Relaxed structures: amorphous SiO2/HfO2 with an oxide layer of 50% Al and 50% Ce

Each slab has the added oxide between SiO2 below and HfO2 above. Learned potentials melted, quenched and relaxed it. DFT then relaxed only its middle, for up to 12 steps.

A slab (Al4Ce4Hf24O110Si24), relaxed in r2SCAN:
166
Lattice="10.5 0 0 0 10.5 0 0 0 29" pbc="T T F"
O 6.931 1.698 5.138
O 6.355 4.455 5.368
O 7.755 9.486 5.362
O 8.863 3.273 5.487
O 6.727 7.056 5.637
O 9.401 7.14 5.725
Si 7.271 3.165 5.782
Si 6.895 0.259 5.94
O 5.298 10.439 5.942
O 0.881 2.665 5.975
Si 8.002 7.991 6.024
O 4.234 6.1 6.052
Si 5.842 5.8 6.183
O 1.516 6.285 6.191
O 3.029 1.208 6.56
Si 10.006 3.238 6.624
O 3.01 3.944 6.582
Si 10.464 6.344 6.731
Si 2.876 5.554 6.776
Si 2.219 2.569 6.894
Si 4.367 0.51 7.146
O 10.113 4.796 7.07
O 7.133 3.147 7.395
O 7.339 0.576 7.499
O 8.03 8.326 7.609
O 6.109 5.636 7.77
O 9.803 2.257 7.943
O 5.075 1.674 8.048
O 4.183 9.731 8.108
O 10.271 7.116 8.155
Si 6.678 1.872 8.265
O 2.779 5.827 8.376
O 1.797 2.549 8.474
Si 8.895 7.682 8.814
Si 0.357 2.301 9.19
Si 6.322 6.244 9.249
O 5.573 7.718 9.354
O 7.922 6.508 9.454
Si 4.876 9.194 9.492
O 7.172 1.988 9.78
Si 2.58 5.688 9.982
O 9.13 8.705 10.032
O 0.331 0.975 10.134
O 5.865 10.35 10.052
O 10.49 3.493 10.184
O 3.254 4.256 10.309
O 5.773 5.093 10.28
O 1.001 5.816 10.323
O 3.804 9.123 10.695
Si 6.071 1.288 10.767
O 4.908 2.409 10.763
Si 4.708 4.012 10.953
O 3.377 6.67 11.021
Si 0.22 4.695 11.225
Si 9.094 8.547 11.639
Si 10.395 0.965 11.704
O 9.006 1.762 11.866
Si 3.65 8.023 11.867
O 9.338 4.951 12.007
O 10.128 9.851 12.114
O 6.543 1.047 12.28
O 1.359 4.34 12.331
O 10.112 7.466 12.269
O 7.674 8.544 12.361
O 4.731 4.225 12.563
O 0.982 1.43 12.746
O 2.361 8.505 12.708
Si 7.85 1.679 13.005
Al 0.69 8.598 13
O 4.79 8.021 13.062
O 7.492 3.122 13.636
Si 1.646 4.49 13.895
Ce 8.569 4.958 14.003
Hf 6.724 7.838 14.021
O 8.408 0.652 14.102
O 2.696 5.699 14.224
O 6.334 5.885 14.182
Al 1.573 1.635 14.353
O 2.478 3.172 14.437
O 2.703 0.329 14.554
O 0.206 4.458 14.646
Ce 4.578 4.638 14.576
O 0.758 8.667 14.725
O 8.571 7.112 14.751
Ce 3.195 8.989 15.051
O 0.262 1.758 15.582
O 6.226 8.613 15.747
Hf 8.916 0.872 15.967
Hf 10.069 7.839 16.098
O 8.527 4.136 16.22
O 8.71 9.442 16.308
O 7.172 1.624 16.39
O 0.665 6.158 16.476
O 5.364 4.1 16.677
O 3.771 9.87 16.801
O 2.749 4.702 16.899
Ce 0.169 3.688 16.98
O 3.115 7.379 16.956
Si 2.088 6.164 17.244
Hf 7.112 3.294 17.4
O 0.605 8.719 17.513
Hf 7.252 8.673 17.571
O 9.249 1.999 17.846
O 8.715 7.232 17.84
O 2.163 2.346 18.056
O 5.665 7.315 18.088
Hf 3.826 3.457 18.158
O 5.433 2.246 18.266
Hf 4.106 8.723 18.328
O 5.911 9.797 18.631
O 9.905 4.591 18.698
O 1.694 6.078 18.804
O 8.652 9.751 18.925
O 7.153 4.82 19.049
Al 10.272 8.902 19.002
Hf 9.009 6.137 19.527
Hf 9.206 1.086 19.65
O 4.02 4.878 19.598
O 3.559 10.244 19.566
Hf 5.424 0.926 19.703
Hf 2.009 1.126 19.681
Hf 5.787 6.112 19.651
O 0.485 10.333 19.696
O 7.315 1.795 20.099
Al 2.734 6.015 20.106
O 3.842 7.406 20.13
O 10.412 7.537 20.115
O 3.784 2.242 20.17
O 0.334 2.264 20.224
O 7.333 7.277 20.206
O 2.074 0.981 21.804
O 5.577 0.981 21.803
O 9.072 0.975 21.801
O 2.069 6.229 21.802
O 5.575 6.232 21.799
O 9.078 6.225 21.8
O 2.075 3.506 21.992
O 5.574 3.507 21.99
O 9.074 3.501 21.996
O 2.075 8.756 21.993
O 5.574 8.758 21.991
O 9.076 8.752 21.993
Hf 0.325 2.387 22.285
Hf 3.824 2.39 22.285
Hf 7.323 2.388 22.286
Hf 0.324 7.636 22.286
Hf 3.823 7.641 22.282
Hf 7.323 7.639 22.281
Hf 2.074 4.973 23.384
Hf 5.574 4.974 23.381
Hf 9.074 4.972 23.384
Hf 2.075 10.223 23.386
Hf 5.575 10.224 23.384
Hf 9.074 10.221 23.384
O 0.322 1.013 23.756
O 3.825 1.015 23.756
O 7.325 1.015 23.76
O 0.326 3.822 23.811
O 3.825 3.824 23.81
O 7.321 3.825 23.811
O 0.322 6.263 23.761
O 3.823 6.265 23.752
O 7.324 6.266 23.752
O 0.325 9.072 23.812
O 3.825 9.073 23.812
O 7.323 9.073 23.807

A slab (Al4Ce4Hf24O110Si24), relaxed in r2SCAN:
166
Lattice="10.5 0 0 0 10.5 0 0 0 29" pbc="T T F"
O 0.493 5.216 5.137
O 2.573 7.153 5.325
O 10.473 7.84 5.58
O 10.097 2.412 5.741
Si 1.056 6.641 5.763
O 5.292 7.533 5.845
O 3.752 9.564 5.877
O 7.954 8.522 5.99
Si 0.107 3.94 6.129
O 7.368 5.939 6.205
Si 3.743 7.962 6.177
O 5.491 1.182 6.343
Si 6.806 7.455 6.46
Si 9.496 8.738 6.532
O 10.063 10.273 6.467
O 2.925 1.389 6.616
Si 4.159 0.345 6.769
Si 9.605 1.288 6.849
O 1.523 3.655 6.833
O 8.011 1.134 6.877
O 6.892 3.44 6.997
O 9.396 4.462 7.067
Si 7.82 4.749 7.23
Si 6.64 1.864 7.275
O 1.114 6.364 7.355
Si 2.595 2.684 7.507
O 3.295 7.754 7.742
O 3.906 3.559 7.826
O 6.683 7.696 8.072
O 9.544 8.254 8.094
O 10.08 1.79 8.343
O 5.128 5.672 8.294
O 4.412 10.347 8.306
Si 2.109 6.927 8.487
O 7.615 5.301 8.749
O 6.284 1.548 8.84
O 0.985 10.174 8.79
O 2.072 2.208 8.943
Si 4.027 4.717 8.947
Si 6.416 6.373 8.957
Si 0.805 1.236 9.232
O 2.716 5.622 9.208
Si 0.119 8.852 9.248
Si 5.169 0.591 9.537
O 1.247 7.741 9.557
O 4.203 1.534 10.391
O 4.33 4.1 10.4
O 6.306 6.682 10.517
O 5.644 9.984 10.62
O 9.992 9.254 10.687
O 0.347 1.268 10.772
Si 4.037 2.815 11.341
Si 10.062 0.113 11.604
O 8.472 0.436 11.807
O 2.635 2.675 12.144
Si 6.066 6.8 12.105
Si 5.086 9.663 12.124
O 5.04 8.058 12.286
O 5.151 2.847 12.533
O 3.691 10.319 12.57
O 5.424 5.438 12.684
O 7.373 7.044 12.997
O 0.271 0.117 13.052
Si 7.815 0.053 13.214
O 6.21 10.333 13.158
Si 5.468 4.079 13.555
Ce 2.398 1.162 13.67
O 8.438 9.279 14.003
O 6.911 3.69 14.185
O 8.1 1.265 14.274
O 4.354 4.289 14.704
O 3.064 6.685 14.683
Hf 7.535 7.464 14.931
O 1.92 9.888 14.853
Si 7.96 2.768 14.999
Al 2.693 4.91 15.12
Al 2.267 8.204 15.137
O 5.601 8.29 15.142
O 2.129 3.143 15.247
O 9.336 3.512 15.205
O 4.216 1.119 15.306
O 0.575 7.85 15.446
O 0.888 5.203 15.498
Ce 10.171 10.133 15.457
O 0.307 1.486 15.749
O 8.991 6.357 15.689
Al 0.426 3.338 15.93
Ce 5.938 10.468 15.905
O 6.449 5.981 16.062
Si 0.017 6.451 16.084
Hf 4.594 6.871 16.157
O 7.322 2.203 16.378
O 7.856 8.884 16.452
O 3.175 8.4 16.643
O 3.278 5.185 16.841
Ce 3.686 2.491 17.008
O 5.395 1.312 17.669
O 0.689 3.655 17.738
O 0.29 6.557 17.698
O 5.503 9.474 17.733
O 0.253 9.988 17.757
Hf 6.895 5.395 18.046
O 5.639 3.785 18.133
O 5.418 6.962 18.073
O 7.905 0.206 18.344
O 3.077 0.482 18.265
Hf 2.132 9.197 18.291
Hf 7.17 2.211 18.43
O 8.344 4 18.43
Hf 7.323 8.727 18.444
Hf 2.118 5.172 18.519
O 8.218 6.827 18.651
O 2.507 7.144 18.732
O 3.22 3.271 18.905
Hf 4.785 0.096 19.372
Hf 9.768 0.162 19.51
Hf 10.087 3.397 19.496
Hf 10.032 7.234 19.535
Hf 4.31 7.223 19.725
O 8.718 1.94 19.777
Al 4.731 3.962 19.801
O 8.824 8.88 19.835
O 3.48 9.091 19.832
O 0.791 8.84 19.948
O 0.677 1.763 19.964
O 5.831 1.894 20.026
O 0.513 5.312 19.974
O 3.535 5.349 19.978
O 6.067 5.328 20.03
O 5.996 8.848 20.042
O 4.827 0.116 21.659
O 10.078 0.113 21.655
O 4.827 3.619 21.662
O 10.079 3.614 21.651
O 4.827 7.115 21.662
O 10.076 7.113 21.652
O 7.357 0.112 21.846
O 7.357 3.612 21.847
O 2.107 0.112 21.859
O 2.108 3.611 21.856
O 2.107 7.114 21.857
O 7.354 7.11 21.854
Hf 0.994 1.862 22.141
Hf 6.242 1.861 22.137
Hf 0.995 5.362 22.137
Hf 6.24 5.36 22.145
Hf 0.993 8.861 22.14
Hf 6.242 8.862 22.139
Hf 3.581 0.112 23.247
Hf 8.828 0.11 23.238
Hf 3.58 3.612 23.248
Hf 8.83 3.609 23.236
Hf 3.58 7.112 23.249
Hf 8.831 7.108 23.238
O 4.877 1.865 23.614
O 10.125 1.865 23.611
O 4.877 5.363 23.623
O 10.126 5.359 23.609
O 4.879 8.864 23.618
O 10.126 8.858 23.612
O 2.435 1.862 23.673
O 7.684 1.859 23.66
O 2.434 5.363 23.668
O 7.685 5.358 23.666
O 2.436 8.863 23.672
O 7.685 8.863 23.661

A slab (Al4Ce4Hf24O110Si24), relaxed in r2SCAN:
166
Lattice="10.5 0 0 0 10.5 0 0 0 29" pbc="T T F"
O 1.396 0.926 5.269
O 4.021 1.155 5.31
O 2.792 8.955 5.315
O 6.609 2.054 5.464
O 0.823 3.657 5.574
Si 2.76 0.124 5.729
O 9.337 1.757 5.716
O 4.731 3.863 5.839
O 4.261 6.503 5.766
Si 0.438 2.083 5.959
Si 5.057 2.26 5.997
Si 2.963 7.455 6.146
O 1.676 6.366 6.163
O 9.622 5.495 6.375
Si 7.914 2.068 6.469
Si 0.707 5.04 6.512
Si 5.08 5.308 6.564
O 6.716 5.609 6.576
Si 8.201 5.135 7.145
O 8.079 3.522 7.173
O 2.84 0.066 7.348
O 0.707 1.94 7.541
O 5.08 1.998 7.609
O 3.342 8.028 7.623
O 7.493 1.018 7.66
O 5.368 9.921 7.923
O 1.086 4.467 8.025
O 4.499 5.243 8.093
Si 3.788 9.513 8.116
Si 6.01 0.874 8.338
O 8.447 5.785 8.602
Si 0.792 3.009 8.743
O 9.906 3.309 9.637
Si 4.851 4.871 9.625
O 5.968 3.696 9.675
O 3.564 9.506 9.676
O 10.375 7.323 9.778
O 5.936 1.085 9.922
O 1.69 2.33 9.92
Si 8.893 6.614 9.908
O 3.42 4.338 10.2
O 5.382 6.038 10.619
O 2.351 6.648 10.614
O 7.851 7.611 10.608
Si 6.075 2.481 10.755
Si 1.038 7.535 10.905
O 8.9 5.387 11.015
Si 9.887 4.102 11.055
Si 2.482 5.157 11.216
Si 3.106 9.673 11.18
O 0.933 4.621 11.271
O 1.619 8.984 11.25
O 7.578 2.452 11.36
O 2.81 0.687 11.526
Si 1.583 1.706 11.453
O 0.105 1.119 11.774
O 4.987 2.689 11.886
O 4.316 9.221 12.135
Ce 6.704 6.64 12.185
O 0.387 6.96 12.271
O 9.618 3.463 12.535
Ce 8.582 1.224 12.699
O 2.113 2.699 12.674
O 3.105 5 12.706
O 6.73 0.075 12.781
Al 3.779 3.332 12.92
Si 5.428 9.679 13.276
O 6.118 8.177 13.468
Si 10.212 7.335 13.655
O 9.893 8.916 13.676
O 6.698 4.922 13.752
O 8.848 6.5 13.83
Ce 0.608 4.132 14.059
O 4.63 3.252 14.464
O 4.607 10.398 14.473
O 7.202 2.339 14.611
Si 6.188 3.644 14.617
O 0.431 2.284 14.712
O 0.774 6.709 14.756
O 8.898 0.354 15.074
Si 9.911 9.583 15.166
O 0.91 10.065 15.421
Al 1.246 1.19 15.789
Ce 7.912 6.04 15.8
Al 7.651 1.22 15.948
O 9.681 4.395 15.911
O 2.155 4.867 15.913
Al 4.573 0.732 16.041
O 2.922 1.653 16.023
O 6.41 4.255 16.129
Si 1.622 6.419 16.145
O 6.591 7.559 16.12
O 9.464 8.407 16.188
O 6.321 0.178 16.354
O 2.765 7.519 16.42
O 0.572 1.716 17.345
Hf 2.942 3.289 17.343
O 4.882 2.134 17.414
O 7.979 2.186 17.44
O 0.617 6.617 17.449
O 4.287 10.116 17.538
Hf 6.391 8.958 17.567
Hf 9.815 3.421 17.799
O 4.421 4.606 17.917
O 8.093 4.755 17.929
O 8.25 10.037 17.863
Hf 6.281 3.594 18.061
O 1.186 4.092 18.14
Hf 2.955 8.642 18.061
O 1.095 9.583 18.09
Hf 9.752 8.616 18.236
O 7.818 7.599 18.359
O 4.913 7.737 18.467
O 2.772 1.979 18.98
Hf 1.015 0.804 19.239
Hf 4.566 0.886 19.264
Hf 8.051 0.905 19.325
Hf 1.069 5.785 19.335
O 9.765 2.019 19.426
Hf 4.367 6.015 19.388
O 2.605 7.178 19.363
O 6.327 2.146 19.54
Hf 8.246 6.035 19.466
O 9.969 7.184 19.644
O 6.24 10.047 19.61
O 6.284 5.053 19.731
O 9.794 4.663 19.77
O 9.775 10.009 19.844
O 2.935 10.058 19.815
O 2.818 4.778 19.926
O 1.051 0.686 21.469
O 4.56 0.686 21.471
O 8.05 0.687 21.472
O 1.055 5.937 21.469
O 4.559 5.935 21.471
O 8.053 5.937 21.471
O 1.055 3.406 21.659
O 4.557 3.405 21.66
O 8.059 3.407 21.662
O 1.051 8.658 21.673
O 4.554 8.657 21.67
O 8.049 8.656 21.671
Hf 2.806 4.52 21.947
Hf 6.307 4.523 21.947
Hf 9.806 4.521 21.949
Hf 2.802 9.768 21.954
Hf 6.302 9.773 21.959
Hf 9.799 9.77 21.956
Hf 1.053 1.934 23.053
Hf 4.555 1.934 23.054
Hf 8.055 1.935 23.056
Hf 1.051 7.18 23.059
Hf 4.553 7.181 23.059
Hf 8.049 7.181 23.06
O 2.803 0.634 23.426
O 6.303 0.638 23.435
O 9.8 0.635 23.428
O 2.802 5.881 23.425
O 6.304 5.883 23.429
O 9.803 5.883 23.427
O 2.804 3.076 23.472
O 6.305 3.081 23.474
O 9.807 3.079 23.478
O 2.802 8.324 23.482
O 6.3 8.328 23.488
O 9.799 8.325 23.483

A slab (Al4Ce4Hf24O110Si24), relaxed in r2SCAN:
166
Lattice="10.5 0 0 0 10.5 0 0 0 29" pbc="T T F"
O 1.267 0.123 5.201
O 0.49 7.967 5.306
O 6.557 0.323 5.396
O 2.345 2.781 5.373
O 9.202 10.196 5.442
O 3.813 0.568 5.513
O 9.549 5.747 5.694
Si 2.338 1.19 5.831
O 5.148 8.707 5.802
Si 0.176 9.542 5.773
O 1.743 5.409 5.858
O 7.135 4.186 6.019
O 4.388 4.452 6.086
Si 0.481 6.482 6.091
O 7.004 6.656 6.115
Si 5.132 10.328 6.058
Si 2.765 4.144 6.228
Si 7.849 10.387 6.326
Si 8.097 5.47 6.395
Si 6.256 7.944 6.733
Si 5.749 4.013 6.91
O 7.51 8.94 6.997
O 1.971 1.234 7.414
O 0.181 9.492 7.387
O 5.652 2.505 7.464
O 7.8 0.941 7.588
O 5.297 0.058 7.684
O 0.517 6.892 7.665
O 2.685 3.723 7.798
O 8.501 5.274 7.97
O 5.387 7.601 8.064
Si 6.307 1.23 8.235
O 5.978 4.854 8.3
Si 2.272 2.344 8.544
Si 0.326 8.301 8.456
Si 7.32 5.211 9.129
O 0.921 2.806 9.351
O 1.643 8.628 9.36
O 9.636 8.009 9.508
Si 5.461 7.28 9.633
O 3.337 1.962 9.717
O 6.361 1.238 9.835
O 4.157 6.388 9.939
O 6.943 6.618 9.851
O 7.937 9.626 10.324
O 7.4 4.151 10.355
O 2.227 4.75 10.719
O 5.418 8.503 10.71
Si 1.147 3.577 10.767
Si 9.316 8.919 10.809
Si 7.318 0.48 10.889
Si 1.576 9.242 10.868
O 0.085 9.965 10.962
O 2.664 10.4 11.037
O 4.764 4.174 11.118
Si 3.675 5.394 11.125
Si 3.019 1.436 11.246
O 8.545 1.37 11.372
O 10.259 3.893 11.516
Si 6.312 4.09 11.595
O 1.688 2.313 11.747
O 1.74 8.184 12.031
O 6.301 10.448 12.151
O 9.189 8.256 12.26
Si 5.612 8.861 12.269
O 4.061 1.583 12.422
O 6.574 2.735 12.395
O 3.617 6.166 12.516
O 6.51 5.362 12.563
Ce 9.845 2.214 12.735
Al 5.627 1.463 13.052
Al 2.976 7.668 13.14
O 6.702 7.938 13.082
O 4.284 8.899 13.13
Si 6.686 6.411 13.75
O 9.131 0.726 14.127
O 8.241 6.157 14.259
O 8.574 3.321 14.403
Ce 9.065 8.688 14.372
O 6.318 1.17 14.604
O 2.263 7.47 14.729
O 0.067 5.036 14.781
Si 8.987 4.842 15.013
O 5.668 6.37 14.954
Al 7.939 1.741 15.059
O 7.617 8.949 15.759
Ce 1.388 6.253 16.11
O 10.083 8.066 16.15
Al 4.786 6.576 16.423
O 4.112 0.965 16.474
O 8.494 4.854 16.503
O 3.432 5.38 16.521
Ce 5.804 10.298 16.466
O 7.86 1.298 16.701
O 4.48 8.322 16.849
Hf 8.956 8.489 17.831
O 0.141 6.026 17.912
O 5.373 6.036 17.998
O 10.022 3.065 18.224
O 2.218 3.222 18.179
O 7.254 9.713 18.18
O 2.131 10.15 18.24
O 9.83 10.33 18.177
Hf 3.28 1.459 18.253
O 7.525 3.284 18.448
O 2.572 6.789 18.44
O 7.978 6.785 18.405
Hf 8.731 1.551 18.534
Hf 8.894 4.877 18.467
Hf 3.666 4.803 18.599
O 4.681 2.886 18.71
Hf 3.479 8.631 18.652
O 4.702 0.008 18.81
O 10.292 8.255 19.446
Hf 6.369 6.618 19.744
Hf 0.876 3.139 19.795
Hf 0.975 6.582 19.77
Hf 0.746 10.144 19.759
Hf 6.227 3.334 19.897
O 5.021 8.206 19.858
Hf 6.29 9.889 19.916
O 10.193 1.404 20.117
O 10.267 4.893 20.086
O 5.028 4.984 20.149
O 7.257 1.322 20.152
O 2.291 1.41 20.191
O 2.315 4.861 20.22
O 7.574 4.951 20.278
O 2.194 8.488 20.316
O 7.517 8.36 20.385
O 1.107 3.137 21.949
O 6.351 6.637 21.94
O 6.354 10.132 21.948
O 6.354 3.143 21.955
O 1.099 6.641 21.953
O 1.101 10.131 21.955
O 3.631 3.135 22.148
O 8.88 3.139 22.143
O 3.625 6.636 22.141
O 3.628 10.135 22.143
O 8.878 6.639 22.152
O 8.879 10.14 22.156
Hf 2.516 1.385 22.434
Hf 7.767 1.389 22.439
Hf 2.515 4.886 22.432
Hf 7.764 4.889 22.433
Hf 2.51 8.386 22.437
Hf 7.766 8.388 22.433
Hf 5.1 3.136 23.537
Hf 10.351 3.139 23.532
Hf 5.101 6.636 23.525
Hf 10.349 6.638 23.54
Hf 5.1 10.133 23.53
Hf 10.352 10.137 23.542
O 1.145 1.388 23.905
O 6.393 1.386 23.906
O 1.144 4.889 23.905
O 6.394 4.893 23.905
O 1.143 8.389 23.915
O 6.393 8.383 23.901
O 3.953 1.384 23.961
O 9.204 1.395 23.966
O 3.953 4.888 23.958
O 9.202 4.887 23.962
O 3.953 8.386 23.957
O 9.201 8.389 23.967

A slab (Al4Ce4Hf24O110Si24), relaxed in r2SCAN:
166
Lattice="10.5 0 0 0 10.5 0 0 0 29" pbc="T T F"
O 7.506 3.908 5.175
O 5.923 6.235 5.365
O 10.264 2.8 5.452
Si 6.281 4.722 5.936
Si 8.931 3.667 5.961
O 4.933 3.802 6.008
O 3.517 6.931 5.994
O 5.306 8.948 6.007
O 1.143 0.468 6.083
O 2.437 2.69 6.089
Si 5.055 7.336 6.23
O 4.754 1.205 6.3
O 9.44 5.187 6.271
Si 0.943 2.064 6.368
O 1.452 8.335 6.489
Si 3.985 2.627 6.637
O 1.377 5.684 6.814
Si 2.263 7.018 6.997
Si 4.836 10.209 6.965
Si 1.723 9.815 7.067
O 8.547 2.899 7.344
O 6.855 5.044 7.425
O 3.308 9.922 7.393
Si 10.419 5.594 7.492
O 5.298 7.05 7.818
O 0.447 2.175 7.937
O 3.798 2.827 8.242
O 10.167 6.987 8.269
O 5.816 10.239 8.271
Si 6.586 6.3 8.41
Si 9.658 3 8.523
O 7.691 7.498 8.475
O 1.031 9.946 8.489
O 2.628 7.058 8.577
O 10.247 4.505 8.675
Si 9.06 7.548 9.316
Si 5.596 0.431 9.737
O 5.939 2.077 9.736
Si 4.308 2.396 9.7
O 9.444 9.05 9.76
O 6.5 5.634 9.883
Si 0.492 9.525 9.922
O 3.984 0.794 9.989
O 9.37 2.314 9.95
Si 2.423 7.087 10.182
O 1.281 8.236 10.519
O 2.065 5.526 10.593
O 8.846 6.627 10.636
O 1.303 2.93 10.8
O 3.84 3.467 10.83
O 0.492 0.344 10.889
O 3.769 7.57 10.861
Si 0.065 1.914 10.998
O 6.311 10.165 10.96
Si 7.357 6.215 11.177
Si 2.347 4.087 11.287
O 6.528 7.476 11.696
Al 4.861 7.288 12.11
O 7.471 5.06 12.297
O 9.945 2.13 12.472
O 7.374 1.324 12.633
Si 6.537 10.412 12.563
O 2.371 4.174 12.889
O 4.823 5.712 12.928
Ce 5.845 3.814 13.114
O 1.505 7.014 13.087
O 5.091 0.043 13.284
Si 8.673 1.975 13.419
O 7.436 9.388 13.406
O 4.595 8.053 13.703
O 7.933 3.268 14.029
O 2.612 9.771 13.955
O 10.194 4.99 14.156
Hf 1.63 5.448 14.244
Ce 0.778 8.654 14.164
Si 4.174 9.553 14.248
Al 5.151 6.454 14.627
O 9.101 7.774 14.567
O 9.098 1.15 14.741
O 5.455 2.356 14.765
Si 7.707 8.593 14.816
O 6.183 4.939 14.929
Ce 8.461 5.487 15.022
O 6.689 7.342 15.076
O 3.568 6.093 15.348
O 1.155 7.167 15.591
O 4.55 9.649 15.824
Ce 6.934 2.023 16.018
O 7.783 9.66 16.027
Al 10.225 1.023 16.08
O 0.597 10.009 16.074
O 0.868 2.294 16.214
O 1.453 4.819 16.391
O 8.301 3.678 16.53
Al 2.437 6.546 16.622
Si 1.236 3.457 17.251
O 2.608 8.186 17.547
O 9.265 0.92 17.622
O 9.126 6.021 17.695
Hf 4.57 9.569 17.841
O 6.191 0.535 17.851
O 6.051 3.145 17.851
O 6.268 8.441 17.873
O 2.854 0.276 17.993
O 2.692 3.133 18.047
O 3.091 5.801 18.048
O 9.763 8.701 18.028
Hf 1.148 9.557 18.004
O 6.128 5.665 18.067
Hf 7.952 9.602 18.116
Hf 7.842 4.591 18.28
O 0.143 3.302 18.498
Hf 4.465 4.41 18.467
Hf 9.642 1.829 19.432
Hf 9.727 7.069 19.385
Hf 2.899 1.615 19.475
Hf 6.225 1.784 19.489
Hf 6.191 7.163 19.482
O 4.385 8.232 19.484
O 7.982 2.99 19.558
Hf 2.638 7.067 19.557
O 0.947 0.71 19.726
O 7.956 8.216 19.683
O 1.077 8.358 19.651
O 4.492 2.942 19.837
O 4.551 0.434 19.896
O 7.972 0.451 19.867
O 0.937 5.848 19.941
O 4.513 5.681 20.035
O 8.004 5.724 19.995
O 2.732 1.636 21.61
O 6.232 1.64 21.61
O 9.733 1.635 21.611
O 2.73 6.884 21.594
O 6.228 6.888 21.593
O 9.734 6.884 21.597
O 2.731 4.354 21.794
O 6.233 4.359 21.797
O 9.736 4.354 21.792
O 2.731 9.609 21.801
O 6.233 9.613 21.804
O 9.731 9.609 21.801
Hf 0.982 0.223 22.092
Hf 4.482 0.223 22.092
Hf 7.983 0.224 22.094
Hf 0.984 5.471 22.076
Hf 4.481 5.47 22.075
Hf 7.985 5.471 22.073
Hf 2.732 2.886 23.192
Hf 6.234 2.888 23.191
Hf 9.734 2.888 23.191
Hf 2.731 8.13 23.183
Hf 6.231 8.131 23.183
Hf 9.731 8.132 23.184
O 7.98 6.836 23.547
O 0.985 1.589 23.568
O 4.483 1.589 23.567
O 7.983 1.591 23.569
O 0.982 4.033 23.61
O 4.481 4.031 23.608
O 7.985 4.033 23.606
O 0.985 6.835 23.552
O 4.48 6.833 23.551
O 0.98 9.276 23.614
O 4.48 9.275 23.612
O 7.982 9.276 23.616
